Relaxed structures: amorphous Si55Ca18Mg18Al9 oxynitride with 15% N

A learned potential made each cell by melting and quenching, and DFT then relaxed it at 0 K.

A cell of the glass, with its volume free (Al3Ca7Mg7N9O49Si22), relaxed in r2SCAN+rVV10:
97
Lattice="10.6975 0 0 0 10.6975 0 0 0 10.6975" pbc="T T T"
O 2.219 8.359 0.016
O 4.305 4.184 0.073
N 5.034 9.975 0.182
Si 5.312 5.395 0.337
Mg 5.215 2.415 0.42
Si 6.564 9.342 0.49
O 7.761 10.463 0.455
Si 10.235 6.247 0.616
O 10.03 7.876 0.749
Si 8.337 1.252 0.762
O 0.932 2.079 0.778
O 7.229 2.44 0.82
Mg 3.881 8.386 0.993
O 9.683 3.549 1.147
O 8.822 5.818 1.312
O 4.73 6.609 1.275
Mg 0.831 9.079 1.307
O 6.471 4.937 1.39
Al 8.072 4.14 1.526
O 0.829 5.842 1.58
O 6.774 8.445 1.825
O 9.353 1.197 2.039
Si 10.487 2.439 1.984
O 4.233 2.164 2.327
O 2.709 4.418 2.308
Mg 8.528 7.529 2.271
Si 1.862 5.715 2.801
Al 5.722 6.128 2.808
O 3.793 9.419 2.795
O 2.653 7.13 2.916
Si 3.854 3.57 3.15
Al 4.348 0.44 3.157
O 0.841 9.545 3.157
O 8.01 3.704 3.288
O 8.856 9.236 3.267
O 6.056 0.399 3.352
O 0.423 2.744 3.372
O 4.99 4.656 3.491
O 7.364 6.249 3.656
Mg 6.978 9.452 3.662
O 10.26 7.32 3.823
Si 3.601 8.148 3.834
O 5.072 7.401 3.939
Si 10.288 9.011 3.962
O 1.239 5.385 4.269
Si 7.935 4.902 4.365
Ca 7.204 1.849 4.56
O 3.23 3.196 4.585
O 3.451 0.584 4.66
Si 10.668 6.17 4.873
O 9.397 5.178 5.059
Mg 0.097 2.567 5.209
O 3.135 8.258 5.356
O 7.576 10.029 5.516
O 9.245 1.394 5.576
Si 3.136 1.901 5.562
O 7.054 4.257 5.567
N 10.308 9.409 5.669
Si 9.039 10.553 6.066
Ca 4.681 6.486 6.169
N 1.629 1.74 6.285
O 0.314 6.811 6.314
Ca 2.184 10.024 6.395
N 4.241 2.003 6.82
O 10.688 3.604 7.043
Si 10.513 8.266 7.013
O 6.799 2.18 7.115
Si 6.676 3.938 7.161
Mg 7.197 9.221 7.295
N 5.151 4.545 7.44
O 6.377 7.411 7.406
Si 1.324 2.796 7.595
Si 5.477 1.326 7.742
O 9.094 7.856 7.695
O 8.824 10.552 7.688
Ca 9.699 5.535 7.918
Ca 9.017 2.181 7.976
Si 4.099 3.356 7.986
O 7.952 4.228 8.079
N 0.946 8.786 8.092
N 5.66 10.411 8.059
N 2.515 3.708 8.352
O 0.625 1.888 8.808
O 3.038 10.18 8.888
Si 6.034 7.38 8.969
O 5.026 2.268 9.09
O 4.565 8.092 9.098
Si 4.603 9.778 9.227
Si 1.712 9.328 9.476
Ca 9.358 9.218 9.565
O 6.038 5.97 9.714
O 7.061 8.401 9.834
O 10.661 5.618 9.91
Si 0.312 1.197 10.224
O 9.339 1.415 10.159
N 0.633 10.302 10.376
Ca 1.903 4.287 10.563

A cell of the glass, with its volume free (Al4Ca7Mg7N8O50Si21), relaxed in r2SCAN+rVV10:
97
Lattice="10.6438 0 0 0 10.6438 0 0 0 10.6438" pbc="T T T"
O 10.471 2.33 0.223
O 6.128 8.987 0.41
O 3.243 9.627 0.512
Si 9.704 3.748 0.553
N 8.953 9.261 0.564
Ca 8.469 1.107 0.848
O 8.155 3.55 0.812
Ca 6.389 5.274 0.859
Mg 1.577 1.691 0.967
O 4.592 3.539 1.019
N 0.714 8.776 1.236
Ca 0.949 6.46 1.67
Si 2.21 9.564 1.745
O 10.503 4.443 1.823
O 4.782 6.532 2.054
Si 9.788 8.996 2.066
O 1.52 0.307 2.253
O 2.005 3.129 2.289
Ca 5.103 8.722 2.348
O 7.001 1.287 2.404
Al 3.804 3.149 2.542
O 9.679 7.57 2.819
O 9.508 10.378 2.808
O 10.244 2.062 2.987
Si 0.528 3.4 3.009
O 3 8.901 2.976
N 4.185 1.503 3.258
Si 4.031 5.949 3.379
Si 5.815 1.006 3.476
N 2.326 6.124 3.46
O 4.407 4.389 3.555
Al 0.323 0.375 3.772
Mg 8.483 1.65 3.907
O 5.886 10.095 3.912
O 0.647 9.297 4.418
N 0.485 4.057 4.515
Al 10.095 7.981 4.525
O 1.627 1.371 4.662
Si 3.272 1.411 4.716
O 6.469 1.972 4.676
Si 1.412 5.484 4.712
O 4.882 6.659 4.664
Mg 2.54 9.152 4.819
O 9.68 0.701 5.245
O 0.136 6.493 5.154
O 8.602 8.538 5.162
O 8.528 3.268 5.255
O 6.511 4.746 5.463
O 3.654 0.099 5.614
O 3.716 2.764 5.582
Si 6.956 3.195 5.612
Mg 9.605 4.9 5.687
Mg 0.155 2.258 5.915
Ca 5.603 9.106 5.868
O 2.255 5.085 6.033
Si 5.526 5.945 6.005
Al 9 9.92 6.102
O 3.351 8.127 6.234
Si 3.305 4.002 6.588
O 6.276 7.111 6.817
O 7.438 10.426 6.83
O 6.486 2.593 7.052
N 4.502 5.125 7.138
N 10.205 9.135 7.344
O 10.167 3.741 7.377
O 0.9 1.052 7.496
O 1.265 7.045 7.607
Si 2.6 7.951 7.605
Ca 3.491 0.984 7.733
N 9.191 6.23 7.704
O 2.762 3.124 7.797
Si 10.351 7.487 7.925
Si 0.68 10.204 8.041
O 2.206 9.49 8.146
Si 6.903 10.413 8.341
Si 9.329 4.695 8.404
O 5.285 10.214 8.395
Mg 7.291 6.795 8.46
Si 6.8 2.721 8.614
O 7.861 3.961 8.732
Si 4.348 5.79 8.719
O 3.641 7.349 8.768
Ca 0.974 2.89 8.92
O 7.577 9.037 8.977
O 7.366 1.207 9.12
O 5.352 2.884 9.318
O 5.754 5.985 9.419
O 10.526 7.687 9.573
O 3.448 4.791 9.678
O 0.295 10.388 9.652
O 10.122 4.658 9.863
Mg 4.512 9.034 9.864
O 2.848 2.167 10.196
Si 4.004 3.306 10.182
Si 10.497 9.035 10.436
O 7.803 6.905 10.515
Si 7.575 8.476 10.566

A cell of the glass, with its volume free (Al3Ca7Mg7N9O49Si22), relaxed in r2SCAN+rVV10:
97
Lattice="10.7133 0 0 0 10.7133 0 0 0 10.7133" pbc="T T T"
Si 0.463 9.093 0.015
Si 2.861 4.552 0.086
O 3.693 5.915 0.134
O 4.831 8.96 0.164
O 1.421 1.978 0.449
O 6.475 3.215 0.723
O 1.746 4.554 1.288
Ca 8.328 10.049 1.292
O 0.131 9.75 1.475
Mg 10.287 5.327 1.673
O 6.55 5.551 1.749
Si 5.401 8.806 1.749
Ca 2.556 6.965 1.761
N 6.966 8.197 1.804
O 10.039 3.454 1.928
Al 1.045 2.878 1.954
Si 6.247 3.981 2.136
O 5.18 10.272 2.415
O 4.684 3.79 2.548
O 4.407 7.798 2.473
O 8.964 6.462 2.585
Si 7.368 6.756 2.596
Si 0.891 10.5 2.718
O 8.628 0.958 2.782
O 0.642 1.334 2.796
O 2.46 10.039 2.848
Al 8.859 2.725 3.001
O 7.319 3.565 3.258
O 0.919 7.399 3.392
O 2.137 3.21 3.465
Si 3.947 10.537 3.451
O 4.004 1.414 3.566
Si 3.716 3.012 3.613
O 0.046 10.051 4.043
O 0.327 5.065 4.13
O 3.065 5.997 4.073
O 6.886 6.514 4.132
Al 9.665 0.764 4.233
Si 1.505 6.16 4.287
Mg 9.673 6.604 4.394
O 9.667 2.505 4.568
Ca 4.825 7.343 4.61
O 4.07 9.684 4.836
O 4.318 3.487 5.048
Mg 0.62 3.326 5.184
Ca 1.624 8.991 5.161
O 8.764 0.133 5.605
Mg 7.067 5.165 5.564
O 1.241 6.823 5.813
O 9.356 8.168 5.945
O 8.884 5.708 6.141
O 3.545 1.343 6.32
O 0.788 1.446 6.302
Si 8.338 9.489 6.331
Si 4.641 2.649 6.386
N 6.691 9.094 6.422
Mg 5.019 10.454 6.546
O 5.936 1.535 6.598
O 5.817 6.456 6.617
O 6.159 3.832 6.731
O 1.024 4.404 6.881
Si 2.124 0.88 7.049
Si 9.286 6.914 7.136
O 2.108 9.968 7.092
Si 1.404 5.939 7.219
Mg 9.726 1.089 7.325
Si 6.498 7.713 7.386
Si 6.914 2.579 7.513
O 8.49 2.608 7.486
O 3.881 3.497 7.625
Mg 4.657 5.382 7.822
O 2.868 6.387 7.771
O 9.014 9.906 7.829
N 0.01 6.649 8.079
N 8.028 7.448 8.192
O 4.621 10.257 8.522
N 2.248 1.571 8.617
O 5.459 7.915 8.678
Ca 10.25 3.891 8.772
Ca 2.842 8.614 8.813
Si 2.996 3.013 8.932
O 6.285 2.356 9.003
Si 8.434 8.947 9.077
O 10.357 1.589 9.171
O 5.878 4.894 9.348
O 1.937 4.227 9.402
Si 5.615 9.463 9.483
Si 1.068 1.207 9.816
Si 10.626 6.957 9.809
N 7.202 9.739 9.854
O 1.245 10.271 9.928
Si 5.652 3.442 10.041
N 9.7 8.483 10.099
N 3.962 3.247 10.326
O 10.049 5.603 10.453
N 1.32 7.658 10.531
Ca 5.803 6.64 10.635

A cell of the glass, with its volume free (Al5Ca7Mg7N9O50Si21), relaxed in r2SCAN+rVV10:
99
Lattice="10.657 0 0 0 10.657 0 0 0 10.657" pbc="T T T"
O 5.346 2.225 0.008
Si 0.381 5.04 0.034
Si 4.053 6.55 0.064
O 5.535 7.07 0.058
N 0.738 6.683 0.173
O 9.549 0.107 0.508
O 6.731 4.312 0.456
O 3.638 0.513 0.66
O 9.572 4.743 0.687
Ca 7.66 6.676 0.8
O 1.545 4.138 0.919
Si 3.088 4.638 1.155
Ca 1.204 0.231 1.274
O 8.424 2.534 1.296
N 3.038 6.324 1.484
Si 8.887 1.014 1.72
O 5.659 9.729 1.691
Si 1.314 6.846 1.806
O 3.973 3.572 1.985
Si 4.356 10.564 2.047
O 1.078 8.447 2.185
Ca 6.424 2.656 2.309
O 7.575 0.424 2.397
O 10.194 1.239 2.613
O 1.919 1.997 2.588
O 3.206 9.581 2.561
Ca 0.086 3.53 2.68
O 0.506 5.877 2.806
O 7 7.51 2.767
Al 7.057 9.387 3.031
Si 3.305 2.524 3.1
N 4.499 1.261 3.188
Si 2.014 8.97 3.474
O 8.666 9.159 3.882
O 6.58 4.665 4.096
Al 6.584 6.564 4.196
O 3.209 3.614 4.302
O 1.433 10.22 4.313
Mg 0.179 1.04 4.42
O 6.006 10.054 4.385
N 2.196 7.677 4.472
Si 5.345 0.817 4.659
Ca 10.069 6.789 4.706
O 4.983 7.047 4.655
O 6.422 2.119 4.765
O 0.38 2.943 4.785
Si 3.548 7.24 5.309
Si 6.368 3.662 5.359
Si 8.984 9.644 5.387
O 9.329 0.569 5.503
O 7.75 6.867 5.453
Si 3.397 4.186 5.813
O 4.456 0.761 6.022
N 10.295 8.705 6.025
O 4.944 3.794 6.131
O 3.305 5.794 6.147
Mg 1.649 9.142 6.072
Si 0.595 3.576 6.236
O 10.613 5.068 6.305
O 7.782 9.446 6.506
O 7.46 3.772 6.585
O 3.587 8.323 6.588
N 2.265 3.418 6.797
Al 7.294 7.7 6.989
Mg 4.923 9.8 7.098
Mg 3.051 1.476 7.26
O 10.454 2.537 7.288
Ca 8.296 1.055 7.436
O 6.28 6.035 7.514
O 1.747 10.629 7.457
Si 10.007 8.418 7.639
Si 7.018 4.679 7.911
Mg 4.588 7.059 7.85
O 8.809 7.351 7.939
O 5.941 8.424 7.921
Mg 9.962 5.69 8.035
O 0.668 7.512 8.14
N 9.952 9.86 8.63
O 5.93 3.717 8.67
Mg 2.557 3.961 8.796
Si 0.871 10.541 8.819
O 4.659 0.102 8.877
Si 10.54 2.703 8.907
O 8.263 4.864 8.941
O 3.263 2.211 9.133
N 0.532 4.274 9.189
O 7.539 0.13 9.368
O 9.037 2.474 9.412
O 3.252 7.237 9.443
O 0.747 1.399 9.495
Al 1.548 7.8 9.616
Si 4.228 1.215 9.938
O 1.583 9.557 9.936
Si 8.775 9.948 9.941
Ca 6.027 9.235 10.04
Si 5.468 3.8 10.206
N 4.016 4.768 10.325
Al 8.378 3.68 10.526
O 8.226 8.571 10.558

A cell of the glass, with its volume free (Al3Ca7Mg7N9O49Si22), relaxed in r2SCAN+rVV10:
97
Lattice="10.602 0 0 0 10.602 0 0 0 10.602" pbc="T T T"
O 8.602 4.588 0.031
Ca 2.855 6.069 0.013
O 5.899 3.371 0.237
O 1.837 0.424 0.492
O 0.472 5.184 0.524
Al 6.479 7.103 0.454
O 4.799 7.563 0.649
Si 8.001 9.959 0.646
O 4.503 10.154 0.811
O 3.917 2.262 0.899
O 7.489 8.406 0.995
Si 2.588 1.511 1.434
Ca 6.136 1.515 1.432
Al 8.215 4.949 1.695
Ca 0.818 9.249 1.694
O 6.661 5.854 1.763
O 1.39 7.024 1.871
O 3.927 5.398 1.962
O 8.029 0.038 2.116
O 1.444 2.487 2.08
Si 0.384 5.787 2.079
O 9.403 6.079 2.309
Si 4.072 9.978 2.411
O 8.014 3.465 2.526
O 2.967 8.866 2.606
Si 5.324 5.405 2.743
O 3.304 0.782 2.757
Mg 3.219 7.013 2.824
O 5.47 9.846 3.169
Ca 7.326 8.517 3.289
O 5.676 3.979 3.423
N 0.961 4.799 3.433
Si 0.952 3.082 3.479
O 10.068 9.5 3.538
Mg 8.615 0.664 3.845
O 5.268 6.676 3.778
O 10.068 2.333 3.929
Si 7.157 3.406 3.903
O 7.009 1.836 4.314
O 2.21 6.984 4.508
N 1.63 2.487 4.964
Si 1.445 5.52 4.983
Ca 5.402 0.279 5.128
Si 10.578 9.545 5.05
O 7.655 4.237 5.169
O 1.575 9.445 5.219
O 7.69 9.891 5.158
Si 0.092 1.97 5.448
Si 2.595 8.246 5.498
O 10.215 0.436 5.619
O 4.138 8.707 5.61
Mg 5.496 7.106 5.675
N 2.787 4.781 5.783
O 0.23 5.912 5.968
Si 2.848 3.072 6.075
O 7.379 7.512 6.097
O 9.786 8.539 6.08
N 4.249 2.15 6.223
Si 8.162 8.917 6.386
Ca 6.716 2.671 6.7
O 9.995 2.704 6.688
Ca 8.623 5.529 6.664
O 2.29 7.588 6.976
Al 3.101 5.924 7.216
N 5.904 0.461 7.453
N 4.735 6.637 7.485
O 2.089 2.875 7.564
Si 4.368 1.219 7.679
Mg 0.445 7.172 7.695
Mg 4.011 8.705 7.769
O 3.254 0.04 7.94
O 6.659 4.594 7.86
N 8.183 9.533 8.02
Si 9.777 2.33 8.298
O 8.211 2.485 8.464
O 1.932 5.447 8.473
Si 5.658 5.7 8.526
O 10.286 0.804 8.642
O 0.369 8.978 8.597
Si 6.689 10.276 8.717
Si 1.705 3.821 8.806
O 9.794 6.078 8.769
O 4.542 2.239 8.939
Si 9.659 9.868 8.904
O 5.493 9.078 9.149
N 0.061 3.517 9.152
Mg 1.867 10.235 9.235
O 4.538 4.887 9.46
O 6.698 6.464 9.509
Mg 7.242 3.682 9.563
O 3.008 8.57 9.708
Si 10.007 4.934 9.876
O 2.635 3.629 10.111
N 7.107 0.296 10.215
Si 4.357 3.278 10.192
Si 4.432 8.897 10.397
O 9.51 9.711 10.57

A cell of the glass, with its volume free (Al3Ca8Mg8N9O53Si23), relaxed in r2SCAN+rVV10:
104
Lattice="10.8921 0 0 0 10.8921 0 0 0 10.8921" pbc="T T T"
O 8.587 0.015 0.029
O 10.253 5.741 0.064
O 1.474 7.582 0.053
O 6.222 7.175 0.18
Si 0.358 8.779 0.282
O 5.787 0.081 0.551
Mg 4.465 1.725 0.766
O 3.63 9.286 0.805
N 4.252 4.811 0.896
Ca 8.248 6.714 0.909
Mg 7.229 1.339 0.973
Al 0.25 4.611 1.003
Si 5.881 4.401 1.138
O 9.912 3.448 1.348
O 5.976 2.796 1.371
Si 2.839 4.069 1.358
Si 4.856 10.098 1.518
O 10.855 1.074 1.711
Ca 1.994 0.134 1.836
Ca 4.48 6.918 1.796
O 10.874 9.062 1.822
Mg 9.303 10.369 1.8
O 3.065 2.559 1.924
O 8.159 8.697 2.083
N 1.589 4.854 2.238
O 6.564 5.449 2.175
O 4.189 0.363 2.43
Si 9.871 2.212 2.394
O 5.52 8.936 2.489
N 8.394 1.368 2.598
Si 7.052 8.937 3.211
Mg 0.779 8.273 3.443
Mg 4.097 1.925 3.635
O 2.131 9.692 3.636
Si 1.765 5.275 3.86
Si 7.49 1.156 4.021
N 10.29 2.779 3.994
O 2.03 6.893 3.976
Mg 6.826 5.958 4.083
O 4.769 6.368 4.146
N 7.233 10.38 4.099
O 8.529 5.024 4.153
O 6.068 1.911 4.388
N 6.93 7.953 4.6
O 2.537 1.209 4.73
Si 9.822 4.316 4.687
O 0.288 5.237 4.666
N 2.891 4.405 4.822
Si 1.741 10.71 4.827
N 10.847 10.823 4.89
Ca 4.227 8.516 5.03
O 10.66 8.182 5.121
Si 10.185 1.515 5.168
Si 4.011 5.553 5.327
O 8.499 1.451 5.396
Si 7.166 9.375 5.532
Si 10.178 9.518 5.875
O 5.298 4.804 6.143
O 2.318 9.797 6.122
Ca 0.997 6.798 6.341
O 8.622 9.544 6.283
O 0.163 2.024 6.396
O 9.641 4.287 6.42
O 3.423 6.667 6.423
Ca 2.333 2.751 6.533
N 5.85 9.877 6.486
Ca 6.163 1.608 6.641
O 7.56 5.785 7.116
O 0.05 9.591 7.342
O 4.149 1.697 7.526
Si 6.127 5.098 7.477
Si 9.037 5.311 7.557
Si 1.624 9.81 7.614
Mg 10.096 2.766 7.813
O 10.03 6.458 8.024
O 6.455 3.638 8.173
Si 5.937 9.894 8.15
O 2.01 0.366 8.257
O 3.237 4.273 8.411
Mg 3.369 6.286 8.362
O 7.108 0.133 8.531
O 2.166 8.586 8.481
O 5.456 6.073 8.564
Si 3.576 0.815 8.725
O 0.845 3.172 8.676
O 9.636 1.164 8.761
O 8.85 4.171 8.794
O 6.345 8.498 8.836
O 4.491 10.339 8.843
O 1.412 5.854 8.927
Si 1.863 4.283 9.208
Si 8.318 0.671 9.503
Si 7.447 3.646 9.504
Al 0.008 6.738 9.669
Si 5.577 7.348 9.66
O 3.974 7.501 9.809
O 7.581 2.134 10.011
Ca 0.661 1.301 10.102
O 3.253 1.421 10.18
O 10.074 8.263 10.199
Al 2.734 8.704 10.234
O 6.931 4.604 10.665
O 1.296 10.037 10.651
O 1.741 3.974 10.864
